Relaxed structures: amorphous Fe77B12Ta11

A learned potential made each cell by melting and quenching, and DFT then relaxed it at 0 K.

A cell of the glass, with its volume free (B11Fe75Ta11), relaxed in r2SCAN:
97
Lattice="10.4829 0 0 0 10.4829 0 0 0 10.4829" pbc="T T T"
Fe 10.396 2.627 0.052
Fe 0.488 7.876 0.771
Fe 2.029 3.671 0.931
Fe 8.111 1.255 0.999
Fe 2.634 8.921 1.005
Fe 5.643 0.893 1.188
B 6.737 2.908 1.213
Fe 2.262 6.313 1.218
Fe 6.657 7.836 1.183
B 10.079 0.955 1.389
Fe 7.531 5.386 1.354
Fe 5.053 5.946 1.607
Fe 8.95 9.466 1.659
Fe 3.196 1.004 1.779
Fe 4.629 3.138 1.843
Ta 10.18 5.15 1.848
Fe 4.85 9.14 1.892
B 3.371 4.737 2.06
Fe 8.565 3.262 2.328
Fe 0.863 2.27 2.471
Fe 8.745 7.284 2.596
Ta 0.925 10.026 2.567
B 3.24 9.627 3.042
Fe 6.927 9.817 2.993
Fe 6.715 1.905 3.065
Fe 6.293 4.289 3.103
Fe 0.776 7.415 3.127
Fe 3.419 7.406 3.156
Fe 1.724 5.024 3.353
Fe 4.821 0.747 3.486
Ta 6.211 7.073 3.608
Ta 9.08 1.011 3.692
Fe 2.852 2.936 3.7
Fe 4.208 5.164 3.933
Fe 8.188 5.378 3.931
Fe 10.07 3.641 4.173
Fe 8.8 8.894 4.252
Fe 2.698 0.614 4.457
Fe 4.687 9.145 4.668
B 0.178 10.008 4.731
Fe 7.637 3.166 4.836
Fe 10.236 5.983 4.79
Fe 2.183 8.779 4.8
Fe 5.128 2.821 5.033
Fe 0.705 1.657 5.057
Fe 2.056 6.37 5.315
Fe 6.82 0.768 5.455
B 4.555 0.764 5.558
Fe 6.188 5.139 5.669
Fe 4.39 6.907 5.712
Fe 3.427 4.427 6.08
Ta 10.347 8.094 6.114
Fe 0.944 3.858 6.16
Ta 7.05 8.255 6.17
Fe 9.264 2.282 6.331
Fe 8.885 4.732 6.287
Fe 9.124 10.424 6.271
Fe 2.836 2.074 6.422
Fe 1.212 10.312 6.449
B 5.39 9.932 6.472
Fe 3.386 10.182 6.905
Fe 2.271 8.012 7.105
Fe 5.008 1.385 7.5
Ta 7.032 3.147 7.502
Fe 8.783 6.729 7.53
Fe 0.793 5.851 7.557
Fe 4.611 8.284 7.7
Fe 0.675 1.488 7.896
Fe 3.262 5.942 7.905
Fe 6.772 10.373 7.917
Fe 4.568 3.629 8.049
B 10.404 9.918 8.01
Fe 5.673 5.854 8.123
Fe 9.78 3.712 8.278
Fe 8.654 8.999 8.282
B 2.924 1.201 8.476
Ta 2.023 3.495 8.648
Fe 0.244 7.915 8.798
Ta 8.778 1.161 8.856
Fe 1.897 9.765 8.851
Fe 7.85 5.301 9.014
Fe 6.605 7.929 8.955
Fe 2.432 7.479 9.514
Fe 6.319 1.797 9.609
B 1.936 5.527 9.678
Ta 4.416 10.172 9.673
Fe 10.439 5.393 9.814
Fe 3.956 2.307 10.113
Fe 8.236 3.399 10.244
Fe 5.97 4.144 10.159
Fe 3.822 4.98 10.231
B 6.34 6.236 10.231
Fe 10.222 10 10.196
Ta 8.698 7.376 10.335
Fe 4.609 7.524 10.314
Fe 1.769 1.107 10.396
Fe 7.201 9.828 10.382

A cell of the glass, with its volume free (B13Fe78Ta11), relaxed in r2SCAN:
102
Lattice="10.6227 0 0 0 10.6227 0 0 0 10.6227" pbc="T T T"
Ta 3.955 3.032 0.136
Fe 8.189 3.909 0.137
Fe 9.583 8.537 0.155
Fe 5.701 6.897 0.366
Ta 0.316 0.211 0.566
Fe 6.689 2.132 0.582
B 1.144 8.308 0.606
Fe 2.164 5.09 0.733
Fe 8.026 6.374 0.79
Fe 4.838 0.285 1.095
Fe 6.132 4.534 1.066
Fe 10.58 6.614 1.256
Fe 6.975 8.692 1.382
Fe 2.508 9.537 1.547
Fe 8.976 1.873 1.736
Fe 4.195 5.631 1.798
Fe 0.566 2.9 2.032
Fe 8.858 10.043 2.129
Ta 2.612 1.277 2.271
B 0.855 5.049 2.336
Fe 6.727 0.525 2.39
Fe 4.99 2.323 2.403
Ta 4.535 8.411 2.409
Fe 0.275 8.8 2.38
Ta 9.113 4.772 2.479
Fe 2.135 6.937 2.502
Fe 8.75 7.706 2.644
Fe 2.734 3.831 2.739
Ta 6.53 6.389 3.106
Fe 0.166 0.556 3.2
Fe 7.31 3.013 3.185
Fe 4.342 10.61 3.749
Fe 5.27 4.13 3.841
Fe 0.047 6.756 3.787
Fe 6.838 9.315 3.946
Fe 8.411 0.79 4.036
Fe 9.806 2.725 4.051
Fe 4.054 6.521 4.115
B 3.921 2.324 4.225
Ta 1.897 9.316 4.231
Fe 0.788 4.426 4.372
Fe 9.589 9.213 4.512
Fe 1.819 2.008 4.595
Fe 5.973 1.47 4.716
Fe 3.226 4.424 4.935
Fe 8.203 4.666 4.928
Fe 8.407 7.03 4.907
B 6.558 3.461 5.241
Fe 1.935 6.454 5.413
B 10.146 5.662 5.545
Fe 5.838 5.711 5.825
Ta 4.019 8.38 5.781
Fe 3.75 0.777 5.936
Ta 10.413 0.877 5.895
B 5.623 10.178 5.857
Fe 8.117 2.257 5.957
Fe 6.433 8.131 5.956
Fe 10.62 7.593 6.08
Fe 7.79 10.413 6.153
Fe 4.757 3.286 6.381
Fe 10.025 3.75 6.397
B 9.81 9.396 6.583
B 1.904 0.973 6.715
Ta 1.941 3.272 6.81
Fe 1.409 9.465 6.81
Fe 3.571 5.635 6.998
Fe 8.696 5.915 7.105
Fe 5.865 1.301 7.159
Fe 7.066 4.024 7.161
Fe 8.278 8.175 7.26
Fe 0.561 5.558 7.659
B 9.795 2.104 7.831
B 5.32 4.994 7.86
Fe 4.301 9.767 7.948
Fe 2.519 7.522 7.983
B 2.53 0.029 8.058
Fe 5.393 7.337 8.174
Fe 6.68 9.852 8.196
Fe 3.547 1.845 8.262
B 3.959 3.902 8.285
Fe 10.413 8.013 8.332
Fe 8.95 3.963 8.539
Fe 0.954 1.16 8.56
Fe 7.673 1.722 8.633
B 0.32 3.294 8.642
Ta 9.417 10.403 8.559
Fe 5.882 3.365 9.123
Fe 2.11 4.392 9.085
Fe 6.912 5.602 9.18
Fe 1.484 9.319 9.393
Fe 5.411 0.919 9.495
Fe 9.351 6.223 9.468
Fe 7.535 8.07 9.59
Fe 4.225 5.541 9.696
Fe 1.185 6.734 9.864
Fe 9.68 2.093 9.993
Fe 2.979 0.406 10.198
Fe 5.271 9.143 10.162
Fe 1.483 2.471 10.454
Fe 10.566 4.44 10.619
Fe 3.3 7.72 10.59
Fe 7.672 10.593 10.575

A cell of the glass, with its volume free (B11Fe75Ta11), relaxed in r2SCAN:
97
Lattice="10.4788 0 0 0 10.4788 0 0 0 10.4788" pbc="T T T"
Ta 5.714 0.238 0.11
Ta 7.861 4.218 0.106
Fe 2.775 0.139 0.18
Fe 4.078 2.375 0.184
B 9.494 8.033 0.316
Fe 5.076 4.484 0.422
Fe 1.759 2.579 0.509
Fe 2.523 5.021 0.529
Ta 2.642 7.791 0.561
Fe 8.046 1.588 0.837
Fe 0.586 9.236 0.761
Fe 8.431 9.749 0.886
Fe 8.26 6.73 1.004
Fe 0.429 6.586 1.169
Fe 10.051 2.588 1.442
B 1.112 0.894 1.533
Fe 4.528 6.51 1.742
Fe 6.6 8.266 1.75
Fe 4.435 9.306 2.008
Ta 5.979 2.756 2.143
Fe 3.702 1.138 2.267
B 8.24 3.298 2.257
Fe 3.352 3.67 2.311
Fe 9.309 5.16 2.346
Fe 6.665 5.466 2.294
Fe 9.826 0.217 2.526
Fe 6.656 0.39 2.458
Fe 1.008 4.307 2.47
Fe 9.63 8.158 2.534
Fe 1.995 9.867 2.522
B 1.267 7.928 2.655
Fe 2.303 6.182 2.757
B 9.708 3.375 3.244
Ta 1.089 1.858 3.734
Fe 8.058 6.892 3.714
Fe 3.217 8.205 3.735
Fe 7.883 9.481 3.74
Fe 5.585 7.368 3.796
Fe 8.633 1.785 3.893
B 3.836 6.214 4.049
Fe 7.77 4.157 4.118
Fe 5.169 4.485 4.097
Fe 0.202 6.421 4.183
Fe 5.425 10.019 4.246
Fe 3.915 2.335 4.294
Fe 2.992 0.144 4.549
Fe 0.85 9.156 4.484
Fe 6.26 2.069 4.741
B 9.873 0.228 4.814
Ta 2.392 4.501 4.782
B 6.746 5.854 4.86
Fe 10.128 3.99 5.089
Fe 9.232 8.445 5.271
Fe 2.192 7.058 5.555
B 1.056 0.58 5.689
B 8.09 2.706 5.725
Fe 6.779 8.009 5.723
Fe 7.792 0.248 5.869
Fe 8.676 6.135 6.088
Fe 4.437 8.81 6.08
Fe 6.693 4.248 6.178
Ta 4.784 6.101 6.2
Fe 4.588 0.795 6.256
Fe 9.959 1.886 6.257
Fe 2.042 2.492 6.363
Fe 4.395 3.343 6.382
Fe 2.2 9.558 6.573
Fe 0.449 5.428 6.751
Fe 10.168 10.027 6.866
Fe 0.339 7.737 7.013
Fe 6.558 2.065 7.213
Fe 2.722 5.088 7.24
Fe 8.223 8.536 7.468
Ta 8.667 3.757 7.806
Fe 3.103 7.571 7.829
Fe 6.147 10.149 7.863
Fe 7.144 6.036 7.978
Fe 5.627 7.815 8.013
Fe 0.733 3.595 8.211
Ta 1.271 1.099 8.396
Fe 4.262 1.689 8.405
Fe 5.506 4.22 8.401
Fe 3.786 9.835 8.444
Ta 8.481 0.78 8.708
Fe 1.533 9.093 8.918
Fe 3.007 3.674 8.979
Ta 9.425 6.501 8.957
Fe 1.533 6.195 9.081
Fe 9.757 9.106 9.148
Fe 4.096 6.067 9.355
Fe 6.408 2.378 9.633
Fe 7.347 8.544 9.679
B 9.683 2.632 9.754
Fe 4.894 8.389 10.169
Fe 6.3 6.406 10.265
Fe 10.37 0.766 10.402
Fe 0.064 4.524 10.388

A cell of the glass, with its volume free (B13Fe79Ta11), relaxed in r2SCAN:
103
Lattice="10.667 0 0 0 10.667 0 0 0 10.667" pbc="T T T"
Fe 8.187 2.037 0.163
Fe 3.51 7.384 0.233
Fe 5.022 5.455 0.323
Fe 1.925 0.829 0.502
Fe 10.191 3.201 0.535
Fe 8.066 5.062 0.521
Fe 1.049 7.307 0.5
Fe 6.034 3.326 0.631
Fe 9.363 7.246 0.607
Fe 8.552 10.288 0.925
Fe 6.854 7.429 0.96
Fe 6.28 0.995 1.335
Fe 1.775 3.052 1.422
Fe 2.678 5.32 1.458
Fe 4.931 9.301 1.479
Fe 0.202 9.532 1.501
Fe 2.606 9.508 1.706
Ta 0.128 5.276 1.796
Fe 10.201 1.272 1.93
B 6.869 9.707 2.029
Ta 4.019 1.47 2.194
Fe 4.529 6.884 2.248
Fe 8.606 3.405 2.5
Fe 8.52 8.573 2.536
Fe 6.365 5.148 2.58
Fe 2.213 7.321 2.74
B 0.098 3.076 2.782
Fe 4.224 4.061 2.764
Fe 8.463 6.093 2.813
Fe 8.053 0.783 2.91
Fe 6.347 2.673 3.169
Fe 10.535 7.482 3.198
Ta 1.647 1.082 3.453
B 2.99 5.566 3.494
Fe 6.415 7.904 3.475
Fe 5.74 0.063 3.603
Fe 1.844 3.73 3.769
Fe 4.103 8.801 3.851
Ta 9.993 10.151 3.899
Fe 1.714 9.149 4.113
Fe 10.202 4.727 4.285
B 6.884 6.048 4.516
Fe 4.688 6.315 4.469
Fe 4.453 2.221 4.704
Fe 7.984 4.275 4.711
Fe 10.238 2.272 4.784
Fe 1.373 6.173 4.769
Fe 7.603 9.586 4.846
Fe 8.641 7.228 4.944
Fe 5.688 4.246 5.009
Fe 7.669 1.663 5.101
Fe 3.207 4.631 5.431
B 5.481 9.668 5.395
Fe 3.484 10.641 5.366
B 5.625 0.764 5.572
Fe 3.163 7.618 5.818
Fe 1.098 0.11 5.882
Fe 2.399 2.247 5.95
Ta 0.297 8.176 6.007
Fe 9.327 0.236 6.231
Ta 6.101 7.619 6.226
Fe 0.855 4.15 6.297
B 4.397 3.322 6.556
Fe 9.893 5.967 6.74
Fe 7.458 5.49 6.792
Fe 6.571 2.835 6.861
Fe 9.136 3.609 6.879
Fe 4.804 5.352 7.002
Fe 8.573 8.309 7.215
Fe 4.568 1.441 7.313
Fe 4.336 9.404 7.251
Ta 6.796 10.398 7.296
Fe 0.331 1.987 7.422
Fe 1.825 6.186 7.405
Fe 2.17 8.774 7.691
Fe 2.718 3.746 7.909
Fe 0.123 9.855 7.917
Fe 8.436 1.669 8.046
B 8.916 10.309 8.18
Ta 2.444 0.649 8.321
Fe 3.94 7.075 8.382
Fe 5.1 3.431 8.7
Fe 0.07 7.519 8.75
B 5.031 10.568 8.782
Fe 6.187 5.604 8.958
Fe 8.373 6.556 9
B 9.786 2.809 9.078
Fe 7.813 3.85 9.082
Ta 10.427 4.974 9.15
B 4.033 5.139 9.051
Ta 6.06 8.101 9.101
Fe 6.339 1.576 9.259
B 2.118 7.522 9.285
B 8.003 0.259 9.535
Fe 1.296 2.771 9.629
Fe 8.79 8.924 9.643
Fe 2.17 5.516 9.837
Fe 3.702 9.392 9.803
Ta 10.305 0.683 9.899
Fe 1.367 9.379 10.038
Fe 4.262 1.136 10.319
Fe 6.401 10.04 10.403
Fe 3.539 3.429 10.547
